Relaxed structures from a DFT study of an N vacancy near the interface of Si4O5N2 on Si(001)

They can include metastable forms and reference structures, such as a clean host or a free molecule. Learned potentials proposed many of the starting structures, and made any amorphous part.

A periodic cell (H6N21O54Si154, charge -2, net moment 1 μB), relaxed in r2SCAN:
235
Lattice="11.5491 0 0 0 11.5491 0 -0.5436 -0.5228 28.8671" pbc="T T T"
O 10.901 7.281 0.169
O 0.381 11.331 0.247
O 3.258 11.296 0.236
O 5.176 6.023 0.547
Si 10.286 11.396 0.487
Si 9.305 3.839 0.585
Si 4.602 7.539 0.56
Si 4.896 11.254 0.593
Si 2.205 3.555 0.659
Si 5.205 3.276 0.846
Si 9.461 7.423 1.025
Si 2.302 7.59 0.984
Si 1.824 11.339 1.082
O 5.597 8.106 1.715
Si 9.544 1.767 1.792
Si 5.482 5.249 2.015
Si 1.802 5.53 2.004
Si 9.537 9.569 1.955
Si 5.46 1.435 2.127
Si 1.825 1.813 2.208
Si 9.384 5.497 2.248
Si 5.526 9.672 2.24
Si 1.817 9.417 2.355
Si 7.566 1.715 3.24
Si 11.343 1.843 3.39
Si 7.385 5.607 3.414
Si 11.417 5.561 3.423
Si 7.599 9.651 3.374
Si 3.657 5.565 3.484
Si 11.336 9.443 3.499
Si 3.679 1.723 3.618
Si 3.693 9.556 3.709
Si 7.475 3.644 4.728
Si 7.493 7.612 4.707
Si 7.58 -0.068 4.808
Si 11.374 3.694 4.844
Si 11.351 7.496 4.818
Si 11.363 11.436 4.776
Si 3.69 3.688 4.901
Si 3.692 7.513 4.868
Si 3.644 11.437 5.034
Si 9.404 3.7 6.148
Si 9.403 7.533 6.14
Si 9.474 -0.113 6.186
Si 1.738 3.685 6.228
Si 5.63 3.677 6.214
Si 1.732 7.537 6.189
Si 5.634 7.558 6.184
Si 1.671 11.424 6.245
Si 5.654 11.426 6.216
Si 5.632 5.627 7.548
Si 9.416 5.626 7.531
Si 1.71 9.472 7.539
Si 5.611 9.485 7.549
Si 9.439 9.479 7.507
Si 1.724 1.779 7.6
Si 5.616 1.769 7.588
Si 9.449 1.794 7.557
Si 1.735 5.626 7.571
Si 3.672 1.756 8.923
Si 7.532 1.764 8.936
Si 11.36 1.781 8.949
Si 3.687 5.638 8.92
Si 7.526 5.634 8.941
Si 11.348 5.632 8.925
Si 3.647 9.497 8.883
Si 7.534 9.496 8.91
Si 11.352 9.489 8.906
Si -0.183 -0.152 10.316
Si 3.654 -0.163 10.295
Si 7.517 -0.154 10.323
Si -0.173 3.698 10.296
Si 3.677 3.682 10.267
Si 7.515 3.686 10.275
Si -0.179 7.589 10.276
Si 3.654 7.595 10.269
Si 7.526 7.586 10.281
Si 9.433 3.65 11.616
Si 1.766 3.663 11.643
Si 5.593 3.694 11.631
Si 9.458 7.617 11.628
Si 5.581 7.665 11.613
Si 1.755 -0.161 11.692
Si 5.561 -0.151 11.669
Si 9.45 -0.145 11.687
Si 1.742 7.568 11.657
Si 9.478 5.623 12.842
Si 5.535 5.702 12.855
Si 5.556 1.769 13.024
Si 1.751 5.598 12.969
Si 1.742 1.763 13.072
Si 9.436 1.769 13.064
Si 1.795 9.47 13.081
Si 5.61 9.532 13.117
Si 9.441 9.503 13.081
Si 7.514 5.78 14.055
Si -0.219 5.455 14.262
Si 3.691 5.688 14.325
Si 7.475 1.74 14.396
Si -0.158 9.431 14.41
Si -0.192 1.722 14.457
Si 3.672 1.827 14.452
Si 3.703 9.469 14.537
Si 7.551 9.631 14.531
Si 7.325 3.872 15.31
Si -0.135 7.379 15.546
Si 7.522 7.553 15.603
Si -0.199 -0.227 15.827
Si 3.73 -0.089 15.829
Si -0.264 3.632 15.847
Si 3.611 3.821 15.765
Si 3.726 7.489 15.893
Si 7.621 -0.01 16.065
Si 9.071 3.875 16.764
Si 5.622 4.457 16.823
Si 9.477 7.102 16.793
Si 1.675 6.894 16.94
Si 1.738 0.185 17.037
Si 5.779 6.803 16.961
H 1.711 1.682 17.086
Si 1.697 4.396 17.07
Si 5.582 -0.033 17.313
N 9.283 5.443 17.443
Si 9.673 -0.029 17.497
O 8.315 2.776 17.812
O 5.368 10.126 18.234
O 1.351 7.862 18.251
N 5.656 1.349 18.45
O 6.044 3.96 18.379
N 9.76 7.65 18.448
O 6.303 6.993 18.522
O 9.46 10.257 18.509
O 10.238 1.12 18.572
Si 6.908 2.606 18.623
O 1.971 3.732 18.567
Si 9.702 6.02 18.969
Si 1.839 -0.041 19.371
O 11.135 5.458 19.487
Si 9.381 8.951 19.456
N 3.556 -0.089 19.636
O 3.409 8.681 19.575
Si 4.422 9.954 19.561
Si 1.8 8.389 19.701
Si 4.542 1.331 19.801
Si 7.144 7.064 19.902
N 1.045 1.503 19.977
Si 1.922 3.055 20.038
Si 10.869 1.333 20.064
O 7.412 2.312 20.129
N 7.798 8.671 20.067
N 1.185 10.005 20.088
N 8.495 5.931 20.161
N 3.487 2.544 20.578
O 1.363 7.116 20.703
Si 0.453 5.716 20.837
O 10.369 9.043 20.801
O 5.394 9.717 20.833
O 7.556 -0.306 20.878
O 10.144 2.516 20.919
H 6.153 6.813 20.944
O 10.617 0.015 20.964
O 1.333 4.309 20.998
Si 6.993 9.742 21.111
Si -0.098 10.206 21.217
Si 7.045 1.192 21.263
N 5.364 1.171 21.362
Si 9.029 5.667 21.765
H 2.889 0.556 22.101
Si 3.877 1.637 22.08
N 10.765 5.885 22.059
Si 9.257 2.682 22.289
O 8.646 4.176 22.273
O 7.985 1.681 22.486
O 8.144 6.737 22.605
O 7.232 9.26 22.657
O 0.544 10.369 22.716
O 5.603 7.268 23.183
Si 7.158 7.787 23.329
O 10.187 2.42 23.577
O 3.955 2.081 23.651
H 1.307 4.788 23.746
Si 10.974 6.184 23.745
O 10.848 7.774 24.09
O 3.153 7.897 24.132
Si 1.039 10.896 24.197
N 0.864 5.472 24.345
O 2.542 -0.041 24.361
H 7.174 4.279 24.355
O 9.641 5.599 24.48
Si 4.65 7.33 24.501
O 0.078 0.547 24.685
Si 3.599 1.07 24.92
Si 10.481 1.648 24.966
N 7.62 7.722 24.981
N 7.144 4.889 25.159
N 0.965 9.482 25.172
O 4.596 5.875 25.254
Si 8.348 6.093 25.335
O 4.942 0.32 25.424
Si 2.306 8.455 25.44
Si 10.973 8.761 25.377
O 9.818 9.886 25.431
O 9.198 0.874 25.581
O 10.956 2.783 26
Si 1.374 5.569 25.997
N 7.235 10.531 26.002
O 3.021 1.969 26.13
Si 5.75 5.082 26.124
O 1.888 7.095 26.228
Si 6.87 8.827 26.15
Si 8.881 10.963 26.225
O 3.334 9.349 26.293
O 2.497 4.484 26.419
Si 5.947 -0.045 26.673
O 10.926 7.906 26.74
N 5.111 3.647 26.802
N 8.874 6.168 26.942
Si 3.412 3.287 27.035
N 0.017 5.265 27.016
Si 4.724 9.067 27.078
O 6.548 1.321 27.299
O 6.291 6.063 27.317
Si -0.389 3.622 27.363
Si 10.462 6.511 27.438
O 7.477 8.366 27.608
O 9.191 10.968 27.817
N 5.108 10.581 27.884
Si 6.099 2.754 27.956
Si 7.624 6.768 27.962
O 4.381 7.849 28.079
O 0.753 2.84 28.176
O 9.909 3.616 28.348
O 7.449 3.485 28.466
H 1.197 7.321 28.514
N 3.205 2.979 28.734

A periodic cell (H6N21O54Si154, charge -1), relaxed in r2SCAN:
235
Lattice="11.5491 0 0 0 11.5491 0 -0.5436 -0.5228 28.8671" pbc="T T T"
O 10.98 7.359 0.184
O 0.248 11.344 0.347
Si 10.147 11.38 0.436
Si 9.32 3.817 0.502
O 3.082 11.488 0.544
Si 2.233 3.559 0.612
O 5.127 6.034 0.589
Si 4.632 7.574 0.618
Si 5.256 3.234 0.764
Si 4.682 11.167 0.913
Si 9.494 7.485 0.96
Si 2.308 7.637 0.98
Si 1.619 11.397 1.267
Si 9.493 1.777 1.778
O 5.504 8.065 1.908
Si 5.471 5.209 1.998
Si 1.806 5.548 1.97
Si 9.457 9.577 1.973
Si 9.345 5.523 2.149
Si 5.426 1.459 2.165
Si 1.727 1.903 2.278
Si 1.726 9.396 2.416
Si 5.394 9.604 2.512
Si 7.534 1.706 3.267
Si 11.248 1.881 3.429
Si 7.379 5.595 3.387
Si 11.373 5.555 3.367
Si 7.548 9.617 3.448
Si 3.634 5.519 3.482
Si 11.242 9.44 3.532
Si 3.618 1.715 3.641
Si 3.537 9.482 3.871
Si 7.455 3.646 4.723
Si 7.459 7.57 4.725
Si 7.547 -0.073 4.835
Si 11.288 7.468 4.804
Si 11.317 11.449 4.784
Si 3.641 3.67 4.923
Si 11.304 3.729 4.854
Si 3.621 7.42 4.93
Si 3.584 11.438 5.074
Si 9.442 -0.11 6.205
Si 1.68 3.677 6.233
Si 5.599 3.667 6.208
Si 9.358 3.711 6.173
Si 1.655 7.487 6.21
Si 5.593 7.528 6.195
Si 9.361 7.504 6.155
Si 5.614 11.421 6.226
Si 1.611 11.434 6.27
Si 1.667 9.457 7.53
Si 5.58 9.469 7.547
Si 9.412 9.466 7.511
Si 1.676 1.781 7.621
Si 5.59 1.765 7.592
Si 9.421 1.795 7.575
Si 1.679 5.599 7.605
Si 5.606 5.608 7.565
Si 9.369 5.618 7.57
Si 3.643 1.753 8.919
Si 7.502 1.758 8.944
Si 3.653 5.621 8.92
Si 3.612 9.487 8.864
Si 7.503 9.482 8.906
Si 11.324 9.474 8.908
Si 11.326 1.779 8.972
Si 7.487 5.621 8.969
Si 11.304 5.612 8.955
Si 3.634 -0.173 10.277
Si 7.498 -0.165 10.315
Si 11.349 -0.169 10.314
Si 3.656 3.671 10.269
Si 7.492 3.672 10.288
Si 11.341 3.685 10.32
Si 3.632 7.591 10.251
Si 7.501 7.581 10.283
Si 11.348 7.58 10.28
Si 9.406 3.638 11.634
Si 1.749 3.655 11.647
Si 5.572 3.681 11.638
Si 9.435 7.606 11.63
Si 5.556 7.661 11.609
Si 1.745 -0.174 11.685
Si 5.542 -0.163 11.66
Si 9.43 -0.16 11.681
Si 1.726 7.559 11.657
Si 9.459 5.617 12.844
Si 5.523 5.699 12.848
Si 5.55 1.754 13.022
Si 1.746 5.589 12.966
Si 1.737 1.75 13.062
Si 9.426 1.752 13.061
Si 1.794 9.461 13.082
Si 5.602 9.522 13.111
Si 9.433 9.492 13.074
Si 7.5 5.782 14.049
Si -0.227 5.449 14.241
Si 3.689 5.679 14.314
Si -0.193 1.704 14.438
Si 7.471 1.722 14.389
Si 3.665 1.808 14.442
Si -0.164 9.426 14.395
Si 3.707 9.457 14.531
Si 7.548 9.62 14.516
Si 7.325 3.863 15.287
Si -0.127 7.373 15.522
Si 7.531 7.55 15.605
Si 3.613 3.811 15.745
Si -0.177 -0.236 15.813
Si 3.743 -0.105 15.82
Si -0.269 3.62 15.812
Si 3.744 7.475 15.885
Si 7.638 -0.023 16.055
Si 9.077 3.87 16.738
Si 5.626 4.444 16.808
Si 9.498 7.091 16.786
Si 1.685 6.897 16.923
Si 1.757 0.16 17.032
H 1.736 1.659 17.039
Si 1.69 4.388 17.032
Si 5.795 6.797 16.978
Si 5.606 -0.054 17.299
N 9.311 5.432 17.41
Si 9.7 -0.047 17.489
O 8.328 2.757 17.76
O 1.38 7.867 18.222
O 5.396 10.097 18.194
O 6.061 3.942 18.345
N 5.689 1.334 18.405
N 9.808 7.631 18.419
O 10.259 1.111 18.54
O 1.943 3.705 18.504
O 6.325 6.955 18.525
O 9.509 10.224 18.467
Si 6.933 2.592 18.598
Si 9.741 6 18.95
Si 1.875 -0.065 19.37
O -0.367 5.446 19.443
Si 9.424 8.929 19.439
O 3.449 8.662 19.536
Si 4.467 9.931 19.544
N 3.597 -0.111 19.59
Si 1.842 8.374 19.685
Si 4.573 1.318 19.758
N 1.07 1.477 19.94
Si 7.184 7.046 19.913
Si 10.893 1.31 20.044
Si 1.934 3.035 19.981
N 7.833 8.66 20.011
O 7.442 2.317 20.095
N 8.538 5.904 20.129
N 1.228 9.986 20.078
N 3.512 2.546 20.467
O 1.415 7.09 20.661
O 7.564 -0.291 20.793
Si 0.496 5.694 20.808
O 10.419 9.021 20.773
O 5.447 9.7 20.803
O 10.642 -0.017 20.922
O 10.175 2.495 20.888
O 1.369 4.282 20.942
H 6.185 6.813 20.953
Si 7.053 9.742 21.078
Si 7.07 1.197 21.236
Si -0.057 10.19 21.218
N 5.383 1.207 21.324
Si 9.086 5.651 21.748
H 2.927 0.583 22.023
Si 3.874 1.701 21.997
N 10.827 5.867 22.027
O 8.697 4.16 22.245
Si 9.301 2.666 22.275
O 8.026 1.665 22.451
O 8.185 6.734 22.517
O 7.389 9.285 22.591
O 0.592 10.387 22.701
O 5.746 7.433 23.385
Si 7.34 7.839 23.353
O 3.814 2.266 23.517
O 10.252 2.399 23.541
Si 11.072 6.165 23.721
H 1.275 4.618 23.823
O 11.021 7.751 24.07
Si 1.151 10.911 24.178
O 2.661 -0.023 24.299
N 0.967 5.45 24.31
H 7.164 4.443 24.368
O 9.743 5.574 24.448
O 0.234 0.614 24.648
O 3.638 8.407 24.728
Si 3.672 1.171 24.761
Si 10.608 1.678 24.947
Si 5.088 7.651 24.883
N 7.958 7.781 24.923
O 5.15 0.563 24.969
N 1.108 9.508 25.147
N 7.251 4.955 25.236
Si 8.484 6.172 25.31
Si -0.418 8.762 25.339
O 10.055 9.946 25.366
O 4.795 6.145 25.524
O 9.373 0.909 25.64
N 7.456 10.554 25.572
Si 2.418 8.608 25.776
O 11.054 2.869 25.94
Si 1.459 5.588 25.964
Si 6.754 8.93 26.006
Si 6.091 -0.101 26.139
O 3.154 1.941 26.088
Si 9.004 10.936 26.094
Si 5.876 5.146 26.238
O 1.974 7.095 26.194
O 2.561 4.47 26.374
O -0.489 7.956 26.738
N 5.177 3.651 26.771
N 5.448 10.056 26.779
N 8.983 6.243 26.942
Si 3.484 3.285 26.979
N 0.109 5.306 27.028
O 2.839 9.415 27.113
O 6.422 1.151 27.157
Si -0.334 3.669 27.329
Si 10.561 6.575 27.438
O 7.348 8.401 27.467
O 6.446 5.912 27.561
O 9.133 10.875 27.747
Si 6.128 2.609 27.819
Si 4.314 9.485 27.809
Si 7.699 6.881 27.898
O 0.772 2.83 28.154
O 4.574 7.898 28.199
O 7.524 3.242 28.331
O 9.973 3.649 28.344
H 1.226 7.368 28.506
N 3.236 2.965 28.698

A periodic cell (H6N21O54Si154, charge -1), relaxed in r2SCAN:
235
Lattice="11.5491 0 0 0 11.5491 0 -0.5436 -0.5228 28.8671" pbc="T T T"
O 10.918 7.298 0.166
O 0.333 11.378 0.286
O 3.243 11.367 0.358
Si 10.229 11.396 0.449
Si 2.205 3.572 0.628
Si 9.296 3.866 0.576
O 5.134 6.066 0.606
Si 4.58 7.587 0.66
Si 4.88 11.347 0.704
Si 5.227 3.286 0.804
Si 9.447 7.474 0.953
Si 2.271 7.621 0.992
Si 1.776 11.38 1.123
Si 9.515 1.79 1.784
O 5.499 8.102 1.906
Si 5.463 5.25 2.023
Si 1.781 5.551 1.993
Si 9.517 9.586 1.953
Si 5.431 1.518 2.214
Si 1.792 1.86 2.228
Si 9.344 5.556 2.214
Si 5.483 9.708 2.315
Si 1.777 9.441 2.37
Si 7.556 1.748 3.275
Si 11.304 1.875 3.396
Si 7.368 5.633 3.417
Si 11.38 5.582 3.401
Si 7.582 9.675 3.389
Si 3.628 5.578 3.492
Si 11.302 9.468 3.508
Si 3.631 1.779 3.663
Si 3.637 9.598 3.752
Si 7.474 3.677 4.736
Si 7.471 7.635 4.706
Si 11.336 -0.084 4.775
Si 7.562 -0.045 4.821
Si 11.34 3.727 4.842
Si 11.329 7.511 4.805
Si 3.649 3.731 4.936
Si 3.666 7.533 4.866
Si 3.602 -0.068 5.06
Si 9.383 7.548 6.135
Si 5.631 -0.102 6.217
Si 9.456 -0.088 6.194
Si 1.697 3.712 6.244
Si 5.614 3.694 6.212
Si 9.389 3.725 6.165
Si 1.707 7.548 6.184
Si 5.611 7.576 6.18
Si 1.632 -0.093 6.26
Si 9.396 5.65 7.546
Si 1.685 9.491 7.534
Si 5.594 9.5 7.548
Si 9.427 9.494 7.51
Si 1.696 1.804 7.615
Si 5.604 1.786 7.591
Si 9.436 1.813 7.571
Si 5.624 5.646 7.551
Si 1.71 5.651 7.587
Si 3.658 1.77 8.919
Si 7.517 1.776 8.942
Si 3.674 5.648 8.914
Si 11.328 5.652 8.937
Si 3.628 9.511 8.869
Si 7.519 9.504 8.906
Si 11.338 9.499 8.907
Si 11.343 1.798 8.965
Si 7.51 5.646 8.95
Si 3.646 -0.153 10.282
Si -0.188 -0.147 10.314
Si 7.51 -0.146 10.319
Si -0.19 3.713 10.301
Si 3.67 3.692 10.261
Si 7.507 3.696 10.278
Si -0.19 7.604 10.281
Si 3.645 7.611 10.254
Si 7.516 7.598 10.281
Si 1.76 3.671 11.639
Si 5.584 3.696 11.633
Si 9.423 3.655 11.623
Si 9.447 7.619 11.634
Si 5.569 7.672 11.61
Si 1.754 -0.161 11.688
Si 5.553 -0.15 11.664
Si 9.444 -0.145 11.684
Si 1.736 7.572 11.659
Si 9.474 5.624 12.846
Si 5.53 5.707 12.851
Si 5.557 1.767 13.022
Si 1.752 5.598 12.967
Si 1.741 1.764 13.06
Si 9.437 1.769 13.059
Si 1.799 9.473 13.084
Si 5.608 9.532 13.114
Si 9.441 9.504 13.079
Si 7.51 5.782 14.046
Si -0.216 5.445 14.252
Si 3.691 5.682 14.318
Si -0.186 1.71 14.443
Si 7.478 1.729 14.387
Si 3.668 1.816 14.442
Si -0.157 9.427 14.402
Si 3.709 9.462 14.535
Si 7.552 9.629 14.52
Si 7.331 3.865 15.289
Si -0.12 7.37 15.529
Si 7.535 7.552 15.597
Si -0.184 -0.234 15.82
Si 3.732 -0.098 15.823
Si -0.257 3.614 15.834
Si 3.615 3.812 15.752
Si 3.739 7.477 15.89
Si 7.627 -0.014 16.062
Si 9.078 3.859 16.744
Si 5.63 4.44 16.81
Si 9.498 7.086 16.782
Si 1.685 6.884 16.941
Si 1.748 0.158 17.044
Si 5.794 6.793 16.958
H 1.727 1.656 17.061
Si 1.707 4.369 17.074
Si 5.587 -0.047 17.308
N 9.319 5.425 17.403
Si 9.688 -0.046 17.498
O 8.316 2.755 17.77
O 1.363 7.852 18.237
O 5.375 10.097 18.194
N 5.662 1.333 18.427
O 6.056 3.94 18.352
N 9.801 7.624 18.418
O 1.995 3.683 18.546
O 6.329 6.951 18.503
O 9.484 10.22 18.472
O 10.251 1.111 18.551
Si 6.918 2.583 18.608
Si 9.746 5.99 18.943
Si 1.859 -0.076 19.384
O -0.364 5.433 19.446
Si 9.404 8.918 19.437
O 3.43 8.652 19.537
Si 4.447 9.92 19.543
N 3.579 -0.122 19.609
Si 1.825 8.362 19.699
Si 4.558 1.301 19.797
Si 7.179 7.014 19.893
N 1.063 1.467 19.963
Si 1.947 3.016 20.032
N 7.819 8.63 20.021
Si 10.884 1.305 20.057
O 7.435 2.279 20.099
N 8.534 5.875 20.11
N 1.21 9.973 20.092
N 3.507 2.505 20.569
O 1.398 7.08 20.679
O 7.574 -0.339 20.811
Si 0.485 5.68 20.82
O 10.394 9.006 20.772
O 5.428 9.679 20.798
O 10.618 -0.03 20.915
O 10.174 2.481 20.923
H 6.179 6.753 20.92
O 1.362 4.272 20.969
Si 7.03 9.704 21.085
Si 7.072 1.151 21.235
Si -0.089 10.176 21.216
N 5.391 1.139 21.341
Si 9.069 5.619 21.728
N 10.802 5.836 22.028
H 2.931 0.507 22.088
Si 3.908 1.598 22.083
O 8.661 4.136 22.235
Si 9.272 2.646 22.293
O 8.007 1.632 22.456
O 8.207 6.727 22.503
O 7.31 9.235 22.612
O 0.526 10.371 22.71
O 5.689 7.23 23.153
Si 7.246 7.754 23.305
O 3.976 2.047 23.646
O 10.171 2.383 23.597
Si 11.004 6.138 23.727
H 1.286 4.673 23.779
O 10.897 7.722 24.082
Si 1.019 10.886 24.207
O 2.512 -0.029 24.349
N 0.906 5.441 24.317
O 3.414 8.164 24.347
H 7.133 4.306 24.365
O 9.68 5.522 24.447
Si 4.934 7.554 24.582
O 0.054 0.53 24.706
Si 3.575 1.059 24.929
N 7.784 7.68 24.916
Si 10.429 1.598 24.993
N 7.176 4.874 25.2
N 0.974 9.472 25.161
Si 8.402 6.087 25.301
O 4.715 6.101 25.382
Si 10.986 8.732 25.358
O 9.815 9.843 25.402
O 4.872 0.279 25.473
O 9.153 0.798 25.581
Si 2.361 8.53 25.553
Si 6.58 8.759 25.946
N 7.149 10.476 25.938
O 10.871 2.746 26.038
Si 1.397 5.581 25.97
O 2.992 1.991 26.114
Si 5.779 5.125 26.155
O 1.901 7.1 26.187
Si 8.802 10.861 26.176
O 2.525 4.511 26.412
O 3.158 9.404 26.639
Si 5.929 -0.085 26.682
O 10.957 7.909 26.744
N 5.109 3.654 26.773
N 8.897 6.169 26.932
Si 3.42 3.3 27.009
N 0.034 5.264 26.999
O 6.567 1.318 27.224
Si 4.665 9.218 27.259
Si -0.397 3.63 27.354
Si 10.477 6.516 27.424
O 7.271 8.325 27.436
O 6.326 5.929 27.463
O 9.129 10.883 27.792
Si 6.117 2.736 27.884
Si 7.616 6.815 27.889
N 5.099 10.73 28.04
O 0.758 2.838 28.156
O 4.446 7.959 28.272
O 7.467 3.437 28.442
O 9.956 3.661 28.419
H 1.202 7.348 28.508
N 3.211 2.993 28.729

A periodic cell (H6N21O54Si154, charge +1), relaxed in r2SCAN:
235
Lattice="11.5491 0 0 0 11.5491 0 -0.5436 -0.5228 28.8671" pbc="T T T"
O 10.97 7.329 0.154
O 3.472 10.93 0.203
O 0.453 11.254 0.257
Si 9.361 3.853 0.533
O 5.162 6.1 0.533
Si 10.345 11.375 0.483
Si 2.247 3.546 0.59
Si 4.556 7.597 0.636
Si 5.26 3.359 0.768
Si 5.251 11.37 0.813
Si 9.521 7.442 0.994
Si 2.273 7.531 1.038
Si 1.897 11.2 1.065
O 5.646 8.148 1.716
Si 9.641 1.782 1.766
Si 5.511 5.304 1.978
Si 1.81 5.467 2.019
Si 9.608 9.559 1.97
Si 1.949 1.746 2.111
Si 5.543 1.631 2.208
Si 9.411 5.506 2.212
Si 1.859 9.355 2.412
Si 5.665 9.656 2.363
Si 7.684 1.734 3.273
Si 11.451 1.808 3.345
Si 11.427 5.53 3.422
Si 7.423 5.617 3.396
Si 3.687 5.558 3.472
Si 11.377 9.437 3.534
Si 7.719 9.625 3.455
Si 3.709 1.729 3.641
Si 3.753 9.549 3.738
Si 7.541 3.664 4.728
Si 7.549 7.583 4.736
Si 7.63 -0.057 4.831
Si 11.436 3.657 4.823
Si 11.392 7.468 4.814
Si 11.408 11.438 4.778
Si 3.724 3.699 4.908
Si 3.735 7.493 4.871
Si 3.686 11.437 5.045
Si 9.467 3.682 6.143
Si 9.524 -0.104 6.199
Si 1.775 3.682 6.233
Si 5.676 3.661 6.204
Si 1.768 7.524 6.186
Si 5.672 7.543 6.191
Si 9.454 7.512 6.154
Si 1.707 11.428 6.25
Si 5.695 11.425 6.225
Si 9.459 5.605 7.541
Si 1.732 9.468 7.533
Si 9.472 9.472 7.51
Si 1.752 1.778 7.609
Si 5.646 1.765 7.595
Si 9.48 1.792 7.574
Si 1.767 5.622 7.581
Si 5.67 5.611 7.552
Si 5.638 9.475 7.551
Si 3.698 1.751 8.926
Si 7.556 1.756 8.943
Si 3.717 5.624 8.918
Si 7.559 5.615 8.941
Si 11.38 5.625 8.935
Si 3.667 9.492 8.872
Si 7.559 9.484 8.907
Si 11.379 9.482 8.906
Si -0.16 1.779 8.96
Si -0.165 -0.163 10.314
Si 3.665 -0.172 10.287
Si 7.532 -0.164 10.318
Si -0.162 3.692 10.302
Si 3.691 3.674 10.269
Si 7.529 3.676 10.279
Si -0.164 7.583 10.276
Si 3.67 7.59 10.253
Si 7.543 7.573 10.272
Si 9.441 3.642 11.619
Si 1.775 3.657 11.649
Si 5.602 3.685 11.634
Si 9.466 7.604 11.628
Si 5.591 7.655 11.606
Si 1.766 -0.172 11.695
Si 5.569 -0.162 11.662
Si 9.459 -0.156 11.683
Si 1.755 7.556 11.657
Si 9.47 5.613 12.845
Si 5.531 5.696 12.853
Si 5.555 1.757 13.018
Si 1.748 5.588 12.974
Si 1.735 1.754 13.071
Si 9.434 1.76 13.058
Si 1.795 9.457 13.084
Si 5.609 9.52 13.109
Si 9.44 9.492 13.075
Si 7.505 5.777 14.052
Si -0.231 5.44 14.254
Si 3.686 5.673 14.319
Si 7.467 1.727 14.384
Si 3.664 1.815 14.442
Si -0.167 9.414 14.402
Si -0.204 1.708 14.452
Si 3.703 9.456 14.528
Si 7.543 9.623 14.517
Si 7.307 3.86 15.293
Si -0.166 7.362 15.54
Si 7.499 7.551 15.602
Si -0.219 -0.246 15.815
Si 3.708 -0.102 15.814
Si -0.29 3.619 15.842
Si 3.597 3.808 15.759
Si 3.708 7.476 15.883
Si 7.591 -0.015 16.056
Si 9.038 3.865 16.761
Si 5.606 4.442 16.82
Si 9.443 7.088 16.802
Si 1.648 6.883 16.927
Si 1.715 0.184 17.017
H 1.705 1.684 17.02
Si 5.747 6.797 16.964
Si 1.676 4.379 17.064
Si 5.544 -0.044 17.311
N 9.223 5.433 17.439
Si 9.635 -0.048 17.48
O 8.279 2.753 17.78
O 1.302 7.843 18.224
O 5.316 10.114 18.217
N 5.611 1.345 18.423
O 6.03 3.947 18.368
N 9.688 7.64 18.448
O 10.212 1.123 18.512
O 6.227 6.978 18.532
O 9.38 10.246 18.485
Si 6.881 2.58 18.611
O 1.942 3.73 18.556
Si 9.617 6.01 18.98
Si 1.792 -0.034 19.351
O 11.056 5.442 19.468
O 3.34 8.68 19.546
Si 9.304 8.949 19.453
Si 4.357 9.948 19.543
N 3.506 -0.087 19.613
Si 1.731 8.388 19.677
Si 4.497 1.332 19.783
N 0.998 1.506 19.95
Si 7.064 7.059 19.918
Si 10.819 1.347 20.02
Si 1.877 3.057 20.034
N 1.115 10.009 20.035
O 7.402 2.251 20.101
N 7.727 8.654 20.073
N 8.407 5.925 20.171
N 3.446 2.547 20.567
O 1.279 7.119 20.679
Si 0.372 5.714 20.815
O 10.304 9.05 20.783
O 5.313 9.699 20.821
O 7.5 -0.356 20.918
O 10.528 0.02 20.887
O 10.101 2.526 20.884
O 1.27 4.316 20.978
H 6.051 6.841 20.963
Si 6.907 9.704 21.127
Si -0.169 10.229 21.161
N 5.329 1.169 21.332
Si 7.012 1.159 21.257
Si 8.922 5.645 21.783
N 10.676 5.886 22.035
H 2.848 0.574 22.093
Si 3.852 1.639 22.064
Si 9.221 2.662 22.264
O 8.584 4.141 22.269
O 7.96 1.649 22.471
O 7.921 6.614 22.64
O 0.493 10.458 22.637
O 7.08 9.17 22.663
Si 7.018 7.729 23.418
O 10.165 2.411 23.547
O 3.977 2.061 23.641
H 1.369 4.893 23.659
Si 10.953 6.181 23.706
O 10.751 7.762 24.051
Si 1.001 10.928 24.122
O 2.507 -0.026 24.334
N 0.889 5.533 24.279
O 3.405 8.165 24.254
H 7.199 4.306 24.403
O 9.679 5.532 24.487
Si 4.904 7.558 24.575
O 0.06 0.563 24.686
Si 3.589 1.054 24.894
Si 10.475 1.678 24.946
N 7.807 7.734 24.968
N 0.924 9.462 25.005
N 7.181 4.934 25.195
O 4.717 6.093 25.306
Si 8.422 6.102 25.334
Si 10.946 8.768 25.305
O 4.89 0.239 25.433
Si 2.303 8.545 25.406
O 9.818 9.92 25.427
O 9.203 0.921 25.617
O 5.443 8.64 25.723
Si 1.418 5.622 25.923
O 10.961 2.832 25.962
N 7.266 10.541 26.044
O 3.054 1.976 26.116
Si 5.787 5.169 26.141
Si 7.03 8.829 26.071
O 1.951 7.145 26.155
Si 8.908 11.003 26.235
O 2.542 4.526 26.339
O 2.954 9.6 26.465
Si 5.935 -0.073 26.644
N 5.139 3.696 26.75
O 10.972 7.947 26.7
Si 3.444 3.325 26.963
N 0.075 5.314 26.975
N 8.915 6.218 26.957
O 6.527 1.316 27.241
Si -0.344 3.671 27.311
O 6.317 6.051 27.414
Si 10.515 6.557 27.413
O 7.371 8.395 27.597
Si 3.802 9.57 27.776
O 9.252 10.972 27.828
Si 6.142 2.773 27.866
Si 7.647 6.815 27.958
N 5.086 10.69 27.968
O 0.791 2.855 28.12
O 4.136 8.062 28.21
O 7.519 3.433 28.404
O 9.991 3.687 28.353
H 1.256 7.315 28.541
N 3.246 3.022 28.684
